Relaxed point defects in Bi2S2Se (Pnma)

Each is one defect in a periodic cell, named by the atoms that it adds and removes. Nearby atoms may have rearranged, and its site needn't be the most stable one. Unless it was free, the lattice is the bulk crystal's, which may come from another functional.

One S vacancy (Bi24S23Se12, charge +2), relaxed in r2SCAN:
59
Lattice="0 0 11.2788 11.877 0 0 0 12.1404 0" pbc="T T T"
Bi 1.868 3.042 0.286
Bi 1.839 7.113 0.291
Bi 1.837 11.107 0.292
S 7.298 7.072 0.678
S 7.297 11.08 0.69
S 11.433 3.039 1.458
S 11.398 7.089 1.459
S 11.399 11.134 1.462
Bi 6.055 9.079 1.839
Bi 5.966 0.764 2.181
Se 2.644 1.008 2.156
Se 2.64 5.064 2.159
Bi 5.969 5.248 2.18
Se 2.618 9.108 2.168
Se 8.462 1.073 3.335
Se 8.464 4.983 3.34
Se 8.476 9.092 3.409
Bi 0.271 1.032 3.705
Bi 0.264 5.075 3.707
Bi 0.245 9.123 3.716
S 5.411 7.012 4.116
S 5.399 11.163 4.134
S 5.347 3.028 4.163
S 1.406 7.103 5.039
S 1.406 11.152 5.044
S 1.374 3.059 5.081
Bi 7.71 3.024 5.264
Bi 7.805 7.097 5.274
Bi 7.789 11.089 5.269
Bi 4.075 0.996 5.975
Bi 4.072 5.079 5.969
Bi 4.04 9.12 6.139
S 10.398 0.961 6.209
S 10.401 5.066 6.218
S 10.444 9.083 6.241
S 6.518 9.097 6.933
S 6.446 1.006 7.042
S 6.447 5.068 7.024
Bi 11.488 3.018 7.544
Bi 11.619 7.061 7.543
Bi 11.612 11.119 7.537
Se 3.344 3.033 7.819
Se 3.407 7.07 7.894
Se 3.411 11.151 7.911
Bi 5.771 3.063 9.076
Se 9.272 7.082 9.138
Se 9.267 11.133 9.138
Se 9.16 3.039 9.225
Bi 5.851 7.051 9.448
Bi 5.872 11.191 9.441
S 0.538 1.02 9.785
S 0.546 5.046 9.784
S 0.532 9.104 9.818
S 4.715 4.997 10.646
S 4.575 9.124 10.621
S 4.802 1.123 10.669
Bi 10.137 0.979 10.989
Bi 10.143 5.092 10.988
Bi 10.085 9.103 10.984

One S vacancy (Bi24S23Se12, charge -2), loosely relaxed in r2SCAN:
59
Lattice="0 0 11.2788 11.877 0 0 0 12.1404 0" pbc="T T T"
Bi 1.732 2.982 0.317
Bi 1.722 6.979 0.314
Bi 1.754 11.029 0.36
S 7.445 7.525 0.525
S 7.336 11.357 0.621
Bi 6.947 4.518 1.264
S 11.268 2.955 1.475
S 11.281 7.006 1.485
S 11.304 11.031 1.509
Bi 6.175 1.398 1.793
Bi 6.119 9.311 1.798
Se 2.521 0.95 2.19
Se 2.541 4.97 2.166
Se 2.547 9.007 2.196
Se 8.512 1.118 3.449
Se 8.677 5.081 3.513
Se 8.498 9.225 3.464
Bi 0.175 4.99 3.729
Bi 0.157 0.955 3.761
Bi 0.18 9.028 3.768
S 5.397 7.196 4.198
S 5.429 3.092 4.27
S 5.412 11.211 4.277
S 1.366 7.001 5.05
S 1.356 11.068 5.042
S 1.35 2.963 5.06
Bi 7.794 3.124 5.324
Bi 7.731 7.204 5.274
Bi 7.779 11.236 5.318
Bi 4.166 1.106 5.852
Bi 4.165 5.234 5.881
Bi 4.195 9.198 5.946
S 10.453 0.894 6.319
S 10.503 8.963 6.308
S 10.502 4.937 6.352
S 6.445 1.073 7.133
S 6.484 5.147 7.074
S 6.516 9.176 7.128
Bi 11.624 10.997 7.602
Bi 11.632 2.966 7.69
Se 3.368 3.136 7.744
Bi 11.716 6.926 7.707
Se 3.424 7.15 7.835
Se 3.343 11.23 7.82
Bi 5.681 3.137 9.14
Se 9.269 6.953 9.108
Se 9.234 11.025 9.11
Se 9.191 2.905 9.181
Bi 5.674 11.276 9.328
Bi 5.812 7.209 9.408
S 0.616 4.954 9.717
S 0.492 9.006 9.835
S 0.471 0.89 9.87
S 4.535 1.203 10.637
S 4.76 5.113 10.699
S 4.498 9.207 10.652
Bi 10.011 0.816 11.019
Bi 9.863 4.868 11.049
Bi 9.932 8.923 10.987

One S vacancy (Bi24S23Se12, charge -1, atomic moments summing to 0.6 μB), loosely relaxed in r2SCAN:
59
Lattice="0 0 11.2788 11.877 0 0 0 12.1404 0" pbc="T T T"
Bi 1.758 10.979 0.322
Bi 1.792 2.902 0.365
Bi 1.804 6.969 0.355
S 7.481 7.548 0.517
S 7.29 11.405 0.637
Bi 7.031 4.365 1.151
S 11.311 2.915 1.478
S 11.332 6.973 1.467
S 11.318 11.004 1.498
Bi 6.137 9.319 1.798
Bi 6.069 1.389 1.883
Se 2.556 0.891 2.213
Se 2.556 4.931 2.2
Se 2.563 8.991 2.208
Se 8.465 1.177 3.426
Se 8.544 5.112 3.46
Se 8.492 9.271 3.484
Bi 0.156 4.949 3.701
Bi 0.176 0.91 3.757
Bi 0.186 9.014 3.764
S 5.352 7.249 4.206
S 5.366 3.109 4.268
S 5.355 11.257 4.28
S 1.372 6.961 5.025
S 1.372 11.029 5.05
S 1.335 2.932 5.061
Bi 7.736 3.184 5.31
Bi 7.671 7.268 5.296
Bi 7.732 11.296 5.29
Bi 4.119 1.148 5.881
Bi 4.133 5.307 5.892
Bi 4.17 9.238 5.989
S 10.437 0.841 6.295
S 10.462 4.912 6.318
S 10.504 8.931 6.309
S 6.458 5.18 7.078
S 6.524 9.214 7.115
S 6.406 1.113 7.153
Bi 11.583 2.896 7.605
Bi 11.738 6.928 7.597
Bi 11.641 10.97 7.634
Se 3.311 3.203 7.773
Se 3.42 7.169 7.874
Se 3.344 11.253 7.858
Bi 5.655 3.142 9.087
Se 9.317 6.948 9.08
Se 9.235 10.998 9.113
Se 9.189 2.897 9.2
Bi 5.682 11.304 9.369
Bi 5.854 7.235 9.463
S 0.602 4.915 9.766
S 0.532 8.99 9.826
S 0.48 0.862 9.859
S 4.545 1.234 10.646
S 4.512 9.225 10.675
S 4.824 5.136 10.78
Bi 10.097 4.926 10.946
Bi 10.031 0.794 11.019
Bi 9.965 8.918 10.976

One Se vacancy (Bi24S24Se11, charge +2), relaxed in r2SCAN:
59
Lattice="0 0 11.2788 11.877 0 0 0 12.1404 0" pbc="T T T"
Bi 1.739 3.038 0.289
Bi 1.821 7.086 0.31
Bi 1.737 11.13 0.285
S 7.313 2.909 0.735
S 7.354 7.063 0.716
S 7.299 11.218 0.718
S 11.36 7.086 1.448
S 11.318 3.03 1.467
S 11.314 11.131 1.464
Bi 5.762 0.998 1.638
Bi 6.136 5.003 1.996
Bi 6.131 9.128 1.986
Se 2.608 9.118 2.149
Se 2.612 1.01 2.151
Se 2.606 5.044 2.151
Se 8.534 4.995 3.47
Se 8.526 9.161 3.462
Bi 0.289 1.032 3.743
Bi 0.255 5.076 3.697
Bi 0.257 9.122 3.699
S 5.497 2.977 4.218
S 5.461 7.083 4.181
S 5.487 11.185 4.217
S 1.429 3.061 5.045
S 1.418 7.101 5.023
S 1.427 11.149 5.042
Bi 7.858 7.076 5.202
Bi 7.694 10.966 5.538
Bi 7.697 3.2 5.557
Bi 4.119 5.071 5.924
Bi 4.111 9.116 5.925
Bi 4.157 1.025 5.959
S 10.396 0.989 6.137
S 10.464 5.044 6.245
S 10.465 9.067 6.239
S 6.535 5.017 7.045
S 6.529 9.164 7.043
S 6.477 1.017 7.149
Bi 11.587 2.994 7.526
Bi 11.578 11.129 7.523
Bi 11.656 7.06 7.558
Se 3.41 3.072 7.824
Se 3.534 7.085 7.792
Se 3.406 11.107 7.819
Se 9.223 3.038 9.094
Se 9.283 7.079 9.097
Se 9.22 11.121 9.094
Bi 5.769 3.082 9.327
Bi 5.774 11.1 9.319
Bi 5.865 7.085 9.551
S 0.479 1.003 9.783
S 0.512 5.036 9.79
S 0.511 9.121 9.796
S 4.48 1.037 10.557
S 4.583 5.1 10.678
S 4.592 9.093 10.67
Bi 10.028 1.007 10.933
Bi 10.075 5.068 10.954
Bi 10.071 9.087 10.957

One Se vacancy (Bi24S24Se11, charge -2), loosely relaxed in r2SCAN:
59
Lattice="0 0 11.2788 11.877 0 0 0 12.1404 0" pbc="T T T"
Bi 1.85 3.102 0.29
Bi 1.832 7.142 0.314
Bi 1.811 11.145 0.279
S 7.383 3.055 0.613
S 7.327 7.105 0.612
S 7.427 11.053 0.619
S 11.354 3.073 1.421
S 11.34 7.119 1.429
S 11.328 11.16 1.415
Bi 6.192 9.135 1.93
Bi 6.265 5.078 2.01
Bi 6.367 1.064 2.103
Se 2.592 1.041 2.157
Se 2.572 5.099 2.179
Se 2.539 9.148 2.192
Se 8.578 5.161 3.47
Bi 0.257 1.073 3.633
Se 8.474 9.222 3.561
Bi 0.169 5.129 3.677
Bi 0.153 9.16 3.685
S 5.579 2.836 4.182
S 5.426 7.068 4.218
S 5.352 11.118 4.308
Bi 8.077 2.069 4.451
S 1.374 3.085 4.969
S 1.37 7.152 4.967
S 1.375 11.181 4.97
Bi 7.774 7.065 5.318
Bi 7.671 11.333 5.491
Bi 4.117 0.98 6.016
Bi 4.115 9.093 5.985
Bi 4.21 5.032 6.067
S 10.51 0.993 6.224
S 10.51 5.089 6.247
S 10.507 9.091 6.267
S 6.465 5.104 7.247
S 6.334 0.909 7.321
S 6.348 9.029 7.251
Bi 11.667 3.042 7.502
Bi 11.7 7.075 7.542
Bi 11.686 11.113 7.54
Se 3.315 3.038 7.849
Se 3.266 7.005 7.823
Se 3.252 11.08 7.853
Se 9.288 3.072 9.052
Se 9.294 7.113 9.083
Se 9.287 11.166 9.056
Bi 5.676 7.071 9.326
Bi 5.696 3.043 9.435
Bi 5.634 11.143 9.401
S 0.543 1.044 9.786
S 0.533 5.079 9.821
S 0.511 9.151 9.825
S 4.493 1.036 10.704
S 4.491 5.022 10.719
S 4.419 9.089 10.721
Bi 10.075 1.064 10.889
Bi 10.061 5.087 10.941
Bi 10.017 9.164 10.95

One Bi vacancy (Bi23S24Se12, charge -3), relaxed in r2SCAN:
59
Lattice="0 0 11.2788 11.877 0 0 0 12.1404 0" pbc="T T T"
Bi 1.7 7.089 0.274
Bi 1.808 3.043 0.359
S 7.567 3.356 0.396
S 7.566 10.765 0.4
Bi 1.814 11.142 0.358
S 7.28 7.054 0.66
S 11.298 3.062 1.431
S 11.304 11.111 1.424
S 11.29 7.089 1.483
Bi 6.179 4.963 1.823
Bi 6.18 9.157 1.826
Se 2.486 1.017 2.208
Se 2.543 5.078 2.197
Se 2.549 9.098 2.194
Se 8.499 1.017 3.437
Se 8.507 5.058 3.492
Se 8.51 9.094 3.481
Bi 0.024 1.04 3.716
Bi 0.171 5.115 3.719
Bi 0.18 9.11 3.714
S 5.401 7.087 4.236
S 5.418 3.063 4.268
S 5.421 11.098 4.259
S 1.349 3.05 4.955
S 1.369 7.113 5.032
S 1.357 11.175 4.957
Bi 7.8 2.964 5.279
Bi 7.8 11.191 5.262
Bi 7.709 7.076 5.369
Bi 4.201 1.015 5.927
Bi 4.18 5.012 5.924
Bi 4.181 9.165 5.936
S 10.585 0.991 6.332
S 10.523 5.01 6.299
S 10.528 9.113 6.295
S 6.511 1.007 7.108
S 6.452 5.121 7.172
S 6.453 9.048 7.181
Bi 11.817 3.04 7.549
Bi 11.823 11.076 7.547
Bi 11.641 7.061 7.672
Se 3.378 3.012 7.801
Se 3.306 7.086 7.822
Se 3.384 11.163 7.814
Se 9.385 3.015 9.015
Se 9.389 11.152 9.019
Se 9.187 7.082 9.059
Bi 5.623 7.09 9.286
Bi 5.756 3.012 9.462
Bi 5.767 11.167 9.462
S 0.51 5.091 9.816
S 0.517 9.074 9.804
S 0.556 1.016 9.852
S 4.466 5.002 10.681
S 4.476 9.178 10.677
S 4.683 1.021 10.796
Bi 10.066 1.012 10.921
Bi 9.901 4.988 10.945
Bi 9.91 9.168 10.941

One Bi vacancy (Bi23S24Se12, charge -2, atomic moments summing to 0.7 μB), relaxed in r2SCAN:
59
Lattice="0 0 11.2788 11.877 0 0 0 12.1404 0" pbc="T T T"
Bi 1.804 3.052 0.339
Bi 1.707 7.089 0.293
Bi 1.804 11.135 0.34
S 7.556 3.324 0.423
S 7.542 10.812 0.425
S 7.282 7.061 0.661
S 11.305 3.061 1.425
S 11.305 11.114 1.423
S 11.293 7.09 1.493
Bi 6.162 4.973 1.819
Bi 6.162 9.158 1.828
Se 2.53 1.016 2.183
Se 2.557 5.072 2.194
Se 2.562 9.104 2.191
Se 8.557 1.015 3.501
Se 8.505 5.041 3.494
Se 8.506 9.111 3.481
Bi 0.106 1.042 3.687
Bi 0.185 5.111 3.714
Bi 0.19 9.114 3.712
S 5.398 7.086 4.228
S 5.415 3.047 4.26
S 5.424 11.114 4.261
S 1.376 3.04 4.966
S 1.372 7.113 5.027
S 1.38 11.186 4.959
Bi 7.758 3.011 5.328
Bi 7.712 7.08 5.345
Bi 7.774 11.146 5.312
Bi 4.193 1.015 5.931
Bi 4.181 5.022 5.916
Bi 4.183 9.158 5.932
S 10.558 0.991 6.287
S 10.52 5.004 6.285
S 10.525 9.117 6.284
S 6.501 1.01 7.125
S 6.462 5.108 7.157
S 6.464 9.054 7.174
Bi 11.785 3.032 7.54
Bi 11.792 11.089 7.543
Bi 11.635 7.065 7.664
Se 3.377 3.028 7.802
Se 3.319 7.084 7.812
Se 3.374 11.15 7.814
Se 9.366 3.017 9.021
Se 9.37 11.156 9.023
Se 9.193 7.084 9.061
Bi 5.633 7.081 9.29
Bi 5.744 2.998 9.481
Bi 5.748 11.152 9.469
S 0.55 1.015 9.841
S 0.508 5.09 9.808
S 0.505 9.075 9.798
S 4.468 5.007 10.682
S 4.476 9.157 10.677
S 4.661 1.006 10.792
Bi 10.068 1.013 10.924
Bi 9.923 4.996 10.942
Bi 9.92 9.171 10.941

One interstitial S atom (Bi24S25Se12, charge -2), relaxed in r2SCAN:
61
Lattice="0 0 11.2788 11.877 0 0 0 12.1404 0" pbc="T T T"
Bi 1.866 7.347 0.333
Bi 1.823 3.31 0.367
Bi 1.831 11.423 0.355
S 7.352 3.31 0.685
S 7.318 6.873 0.708
S 7.287 10.488 0.691
Bi 6.413 0.847 1.512
S 11.339 3.292 1.481
S 11.351 7.302 1.506
S 11.335 11.356 1.476
Bi 6.022 4.996 2.009
Bi 6.022 8.763 2.054
Se 2.561 1.257 2.226
Se 2.571 9.332 2.223
Se 2.585 5.287 2.263
Se 8.581 0.786 3.451
Se 8.431 4.895 3.612
Se 8.441 8.798 3.592
Bi 0.149 1.256 3.701
Bi 0.188 5.324 3.707
Bi 0.177 9.325 3.691
S 5.381 2.801 4.215
S 5.389 10.934 4.201
S 5.407 6.857 4.44
S 1.408 11.395 4.921
S 1.383 3.309 4.997
S 1.395 7.354 5.024
Bi 7.703 2.748 5.321
Bi 7.695 10.856 5.346
Bi 7.759 6.807 5.54
Bi 4.103 0.751 5.984
Bi 4.148 4.741 6.018
Bi 4.149 8.865 5.996
S 10.619 1.2 6.336
S 10.546 5.276 6.297
S 10.585 9.321 6.282
S 6.411 0.774 7.173
S 6.474 4.76 7.215
S 6.469 8.973 7.195
Bi 0.052 11.29 7.539
Bi 11.829 3.227 7.557
Bi 11.71 7.272 7.591
Se 3.356 6.862 7.841
Se 3.327 10.91 7.841
Se 3.347 2.786 7.855
Se 9.576 11.259 9.01
Se 9.416 3.29 9.059
Se 9.301 7.305 9.118
Bi 5.81 2.846 9.461
Bi 5.65 6.905 9.491
Bi 5.72 11.021 9.496
S 0.746 1.238 9.75
S 0.565 5.299 9.857
S 0.643 9.273 9.859
S 7.457 0.817 10.402
S 4.317 0.826 10.692
S 4.435 4.93 10.746
Bi 10.183 1.213 10.814
S 4.413 8.805 10.783
Bi 10.082 5.266 10.967
Bi 10.147 9.324 10.962

One interstitial Se atom (Bi24S24Se13, charge -2), loosely relaxed in r2SCAN:
61
Lattice="0 0 11.2788 11.877 0 0 0 12.1404 0" pbc="T T T"
Bi 1.842 3.298 0.393
Bi 1.871 7.32 0.352
Bi 1.859 11.4 0.391
S 7.302 3.323 0.685
S 7.325 6.883 0.676
S 7.266 10.497 0.687
Bi 6.367 0.876 1.511
S 11.352 3.27 1.497
S 11.355 7.284 1.529
S 11.346 11.346 1.5
Bi 6.005 5.035 1.985
Bi 6.019 8.757 2.024
Se 2.567 1.241 2.257
Se 2.584 5.269 2.293
Se 2.578 9.308 2.251
Se 8.565 0.805 3.45
Se 8.43 4.919 3.597
Se 8.438 8.814 3.591
Bi 0.148 1.238 3.729
Bi 0.177 5.308 3.732
Bi 0.175 9.303 3.705
S 5.375 2.837 4.21
S 5.387 10.94 4.194
S 5.42 6.868 4.453
S 1.411 11.372 4.922
S 1.384 3.297 5.007
S 1.4 7.333 5.032
Bi 7.703 2.76 5.31
Bi 7.693 10.885 5.34
Bi 7.786 6.819 5.522
Bi 4.098 0.769 5.919
Bi 4.137 4.775 5.988
Bi 4.147 8.876 5.971
S 10.548 5.267 6.311
S 10.597 9.302 6.296
S 10.632 1.184 6.359
S 6.391 0.81 7.122
S 6.45 4.774 7.226
S 6.459 8.992 7.194
Bi 11.841 3.216 7.583
Bi 11.721 7.26 7.601
Bi 0.08 11.273 7.551
Se 3.318 2.795 7.815
Se 3.344 6.886 7.83
Se 3.312 10.931 7.8
Se 9.626 11.242 9.028
Se 9.451 3.283 9.082
Se 9.315 7.289 9.13
Bi 5.718 2.895 9.399
Bi 5.641 6.919 9.45
Bi 5.644 10.972 9.482
S 0.809 1.226 9.749
S 0.584 5.284 9.887
S 0.661 9.251 9.884
Se 7.485 0.829 10.328
S 4.293 0.812 10.697
S 4.398 4.978 10.74
Bi 10.275 1.203 10.848
S 4.388 8.797 10.788
Bi 10.095 5.257 10.982
Bi 10.158 9.303 10.977

One interstitial Bi atom (Bi25S24Se12, charge +5), loosely relaxed in r2SCAN:
61
Lattice="0 0 11.2788 11.877 0 0 0 12.1404 0" pbc="T T T"
Bi 1.742 11.299 0.196
Bi 1.754 7.394 0.413
S 7.384 2.83 0.595
S 7.373 6.959 0.571
S 7.284 10.912 0.619
S 11.274 11.308 1.356
S 11.258 7.168 1.491
S 0.033 3.28 1.567
Bi 6.128 0.856 1.944
Bi 6.316 4.907 1.908
Bi 6.115 8.913 1.869
Se 2.456 9.417 2.124
Se 2.681 0.647 2.466
Bi 2.528 3.287 2.483
Se 2.483 6.209 3.182
Se 8.484 0.839 3.484
Se 8.589 4.914 3.539
Se 8.446 8.966 3.516
Bi 11.581 5.194 3.639
Bi 0.013 9.353 3.568
Bi 0.022 1.02 3.781
S 5.371 2.905 4.098
S 5.507 6.892 4.306
S 5.393 11.023 4.279
S 1.37 3.156 4.81
S 1.324 7.321 4.756
S 1.276 11.209 5.062
Bi 7.77 10.962 5.349
Bi 7.675 2.81 5.363
Bi 7.833 6.95 5.464
Bi 4.135 0.706 5.91
Bi 4.256 5.04 5.943
Bi 4.159 8.949 6.021
S 10.434 1.045 6.211
S 10.535 9.095 6.247
S 10.476 5.187 6.266
S 6.414 0.932 7.145
S 6.517 4.911 7.165
S 6.466 8.936 7.228
Bi 11.712 11.158 7.447
Bi 11.487 3.109 7.58
Bi 11.653 7.151 7.689
Se 3.279 6.935 7.793
Se 3.318 10.969 7.817
Se 3.286 2.935 7.856
Se 9.217 3.161 9.068
Se 9.269 11.242 9.118
Se 9.352 7.111 9.174
Bi 5.774 2.922 9.351
Bi 5.606 6.982 9.362
Bi 5.685 11.002 9.385
S 0.467 1.129 9.66
S 0.58 5.107 9.688
S 0.533 9.128 9.934
Bi 2.221 3.081 10.334
S 4.484 0.962 10.681
S 4.449 8.985 10.677
S 4.456 4.905 10.79
Bi 9.997 1.102 10.891
Bi 10.166 5.125 10.977
Bi 9.972 9.261 11.02

One interstitial Bi atom (Bi25S24Se12, charge +3), loosely relaxed in r2SCAN:
61
Lattice="0 0 11.2788 11.877 0 0 0 12.1404 0" pbc="T T T"
Bi 2.117 3.045 0.169
Bi 1.867 7.126 0.26
Bi 1.862 11.1 0.252
S 6.939 2.99 0.702
S 7.274 7.058 0.709
S 7.271 11.094 0.706
S 11.722 3.041 1.375
S 11.406 7.074 1.423
S 11.405 11.15 1.418
Bi 5.849 0.83 2.04
Bi 5.837 5.178 2.025
Bi 6.088 9.08 1.993
Se 2.697 0.999 2.128
Bi 9.1 3.018 2.081
Se 2.697 5.077 2.133
Se 2.628 9.114 2.158
Se 8.35 5.125 3.545
Se 8.326 0.917 3.561
Bi 0.238 9.125 3.607
Se 8.426 9.099 3.572
Bi 0.358 1.014 3.689
Bi 0.344 5.097 3.701
S 5.32 3.032 4.249
S 5.364 7.065 4.267
S 5.374 11.122 4.292
S 1.485 3.059 5.015
S 1.467 7.146 4.988
S 1.468 11.113 4.987
Bi 7.641 7.208 5.516
Bi 7.658 10.984 5.536
Bi 7.548 3.033 5.562
Bi 4.038 0.983 5.979
Bi 4.028 5.096 5.983
Bi 3.955 9.11 6.037
S 10.529 0.965 6.174
S 10.538 5.064 6.175
S 10.499 9.085 6.201
S 6.402 1.044 7.143
S 6.399 5.025 7.132
S 6.432 9.089 7.095
Bi 11.727 11.104 7.445
Bi 11.672 3.016 7.461
Bi 11.735 7.078 7.452
Se 3.315 3.034 7.845
Se 3.399 7.092 7.889
Se 3.39 11.118 7.882
Se 9.276 3.041 9.035
Se 9.328 7.11 9.052
Se 9.321 11.104 9.052
Bi 5.682 3.052 9.206
Bi 5.803 7.119 9.524
Bi 5.791 11.126 9.518
S 0.671 1.023 9.721
S 0.67 5.047 9.72
S 0.586 9.106 9.807
Bi 10.207 0.941 10.743
S 4.555 1.008 10.657
S 4.541 5.11 10.651
Bi 10.21 5.129 10.748
S 4.521 9.119 10.704
Bi 10.153 9.104 10.969

One interstitial Bi atom (Bi25S24Se12, charge +4, atomic moments summing to 0.7 μB), loosely relaxed in r2SCAN:
61
Lattice="0 0 11.2788 11.877 0 0 0 12.1404 0" pbc="T T T"
Bi 1.75 11.338 0.239
Bi 1.747 7.413 0.442
S 7.39 2.815 0.602
S 7.368 6.897 0.563
S 7.287 10.908 0.595
S 11.284 11.323 1.387
S 11.262 7.219 1.519
S 11.648 3.277 1.711
Bi 6.132 0.83 1.918
Bi 6.286 4.882 1.896
Bi 6.152 8.895 1.885
Bi 2.348 3.317 2.194
Se 2.486 9.433 2.155
Se 2.648 0.719 2.478
Se 2.428 6.183 3.231
Se 8.5 0.816 3.465
Se 8.56 4.887 3.531
Se 8.504 8.935 3.468
Bi 0.044 9.388 3.601
Bi 11.579 5.184 3.763
Bi 11.847 1.074 3.879
S 5.402 2.864 4.102
S 5.513 6.916 4.236
S 5.436 10.952 4.199
S 1.363 7.383 4.813
S 1.248 3.194 4.899
S 1.275 11.257 5.103
Bi 7.784 10.92 5.314
Bi 7.693 2.775 5.353
Bi 7.819 6.915 5.419
Bi 4.151 0.711 5.862
Bi 4.241 4.957 5.867
Bi 4.149 8.921 5.972
S 10.406 1.067 6.293
S 10.547 9.12 6.288
S 10.427 5.197 6.351
S 6.452 0.851 7.094
S 6.523 4.908 7.099
S 6.456 8.938 7.194
Bi 11.709 11.171 7.515
Bi 11.549 3.122 7.582
Se 3.445 2.875 7.686
Se 3.299 6.889 7.755
Bi 11.642 7.165 7.75
Se 3.316 10.959 7.789
Se 9.249 3.191 9.101
Se 9.28 11.249 9.139
Se 9.337 7.156 9.208
Bi 5.852 2.882 9.284
Bi 5.623 6.982 9.291
Bi 5.658 10.975 9.344
S 0.478 1.15 9.732
S 0.576 5.152 9.798
S 0.537 9.154 9.958
Bi 2.316 3.136 10.303
S 4.491 0.976 10.644
S 4.52 4.865 10.697
S 4.461 8.953 10.651
Bi 9.992 1.13 10.908
Bi 10.123 5.166 11.036
Bi 9.988 9.292 11.074

One interstitial Bi atom (Bi25S24Se12, charge +2, atomic moments summing to 0.6 μB), loosely relaxed in r2SCAN:
61
Lattice="0 0 11.2788 11.877 0 0 0 12.1404 0" pbc="T T T"
Bi 2.206 3.058 0.135
Bi 1.859 7.129 0.265
Bi 1.854 11.123 0.266
S 7.261 7.068 0.683
S 7.255 11.087 0.694
S 6.967 3.004 0.775
S 11.829 3.075 1.341
S 11.398 7.074 1.42
S 11.394 11.16 1.423
Bi 5.839 0.87 2.019
Bi 5.827 5.124 2.011
Bi 6.081 9.074 1.973
Se 2.684 1.017 2.129
Se 2.694 5.085 2.125
Bi 9.302 2.985 2.229
Se 2.62 9.119 2.163
Se 8.296 5.151 3.513
Se 8.271 0.871 3.551
Bi 0.229 9.131 3.628
Se 8.418 9.089 3.56
Bi 0.303 1.068 3.69
Bi 0.299 5.042 3.684
S 5.311 3.029 4.23
S 5.344 7.072 4.29
S 5.341 11.113 4.298
S 1.484 3.061 5.019
S 1.438 7.133 4.981
S 1.44 11.129 4.985
Bi 7.558 3.025 5.509
Bi 7.635 7.192 5.508
Bi 7.635 10.97 5.524
Bi 4.046 0.973 5.997
Bi 4.033 5.095 6.002
Bi 3.928 9.087 6.008
S 10.522 0.974 6.176
S 10.532 5.062 6.173
S 10.487 9.092 6.212
S 6.415 1.042 7.134
S 6.411 5.017 7.128
S 6.403 9.084 7.096
Bi 11.747 7.076 7.447
Bi 11.668 3.018 7.463
Bi 11.731 11.106 7.452
Se 3.341 3.034 7.868
Se 3.374 7.092 7.887
Se 3.387 11.105 7.874
Se 9.283 3.04 9.047
Se 9.331 7.103 9.058
Se 9.319 11.119 9.066
Bi 5.721 3.05 9.254
Bi 5.819 7.137 9.513
Bi 5.796 11.108 9.504
S 0.683 1.024 9.713
S 0.675 5.061 9.703
S 0.571 9.113 9.807
S 4.564 0.993 10.638
S 4.565 5.118 10.625
S 4.503 9.121 10.696
Bi 10.22 0.962 10.764
Bi 10.218 5.114 10.767
Bi 10.137 9.106 10.966

S in place of one Bi atom (Bi23S25Se12, charge +1), loosely relaxed in r2SCAN:
60
Lattice="0 0 11.2788 11.877 0 0 0 12.1404 0" pbc="T T T"
Bi 1.777 3.045 0.299
Bi 1.838 7.102 0.326
Bi 1.833 11.135 0.32
S 7.215 3 0.587
S 7.386 6.983 0.723
S 7.377 11.166 0.719
S 11.36 3.043 1.49
S 11.386 7.087 1.493
S 11.38 11.146 1.487
Bi 5.904 0.969 1.713
Bi 5.907 5.048 1.706
Bi 6.203 9.083 2.016
Se 2.639 1.037 2.183
Se 2.638 5.045 2.182
Se 2.639 9.117 2.183
Se 8.317 1.243 3.473
Se 8.315 4.802 3.469
Se 8.531 9.094 3.537
Bi 0.267 9.131 3.707
Bi 0.28 1.047 3.763
Bi 0.278 5.078 3.759
S 5.465 3.026 4.135
S 5.394 7.078 4.218
S 5.401 11.121 4.21
S 7.446 3.02 4.62
S 1.457 7.115 5.035
S 1.458 11.158 5.036
S 1.437 3.068 5.064
Bi 7.689 7.016 5.422
Bi 7.695 11.159 5.417
Bi 4.143 9.104 5.872
Bi 4.115 0.949 6.109
Bi 4.108 5.125 6.107
S 10.479 0.952 6.232
S 10.479 5.088 6.234
S 10.511 9.091 6.261
S 6.516 9.096 7.036
S 6.468 0.977 7.156
S 6.461 5.093 7.157
Bi 11.578 3.024 7.548
Bi 11.677 7.064 7.539
Bi 11.679 11.124 7.536
Se 3.36 3.035 7.89
Se 3.415 7.147 7.863
Se 3.411 11.063 7.864
Se 9.242 3.045 9.121
Se 9.315 7.103 9.123
Se 9.315 11.121 9.121
Bi 5.825 3.031 9.245
Bi 5.814 7.109 9.352
Bi 5.805 11.112 9.353
S 0.535 1.028 9.825
S 0.538 5.051 9.823
S 0.576 9.112 9.868
S 4.539 0.991 10.571
S 4.547 5.097 10.568
S 4.609 9.113 10.69
Bi 10.082 1.009 10.959
Bi 10.087 5.07 10.96
Bi 10.128 9.112 10.993

Se in place of one Bi atom (Bi23S24Se13, charge +1), loosely relaxed in r2SCAN:
60
Lattice="0 0 11.2788 11.877 0 0 0 12.1404 0" pbc="T T T"
Bi 1.78 3.044 0.304
Bi 1.824 7.095 0.325
Bi 1.823 11.138 0.32
S 7.236 3.002 0.597
S 7.381 6.984 0.711
S 7.376 11.164 0.705
S 11.356 3.043 1.483
S 11.376 7.088 1.489
S 11.375 11.146 1.485
Bi 5.936 0.972 1.738
Bi 5.937 5.044 1.736
Bi 6.203 9.085 2.026
Se 2.632 1.037 2.181
Se 2.631 5.046 2.18
Se 2.644 9.113 2.173
Se 8.344 1.188 3.481
Se 8.336 4.86 3.476
Se 8.54 9.092 3.517
Bi 0.275 9.131 3.709
Bi 0.268 1.043 3.756
Bi 0.268 5.079 3.754
S 5.363 3.027 4.14
S 5.4 7.092 4.208
S 5.403 11.105 4.2
Se 7.446 3.015 4.824
S 1.454 7.11 5.033
S 1.455 11.162 5.035
S 1.426 3.066 5.06
Bi 7.704 7.017 5.399
Bi 7.706 11.152 5.395
Bi 4.148 9.103 5.901
Bi 4.09 0.955 6.074
Bi 4.087 5.121 6.075
S 10.481 0.959 6.238
S 10.478 5.081 6.238
S 10.515 9.091 6.254
S 6.511 9.099 7.05
S 6.467 1.013 7.082
S 6.462 5.051 7.087
Bi 11.675 7.062 7.543
Bi 11.677 11.123 7.542
Bi 11.591 3.024 7.555
Se 3.363 3.033 7.873
Se 3.425 7.133 7.871
Se 3.42 11.08 7.866
Se 9.244 3.043 9.114
Se 9.312 7.101 9.122
Se 9.311 11.123 9.117
Bi 5.811 3.038 9.262
Bi 5.826 7.114 9.364
Bi 5.815 11.115 9.356
S 0.531 1.028 9.824
S 0.535 5.051 9.822
S 0.57 9.111 9.866
S 4.548 1 10.577
S 4.555 5.095 10.576
S 4.636 9.116 10.672
Bi 10.076 1.014 10.957
Bi 10.083 5.065 10.958
Bi 10.12 9.112 10.989
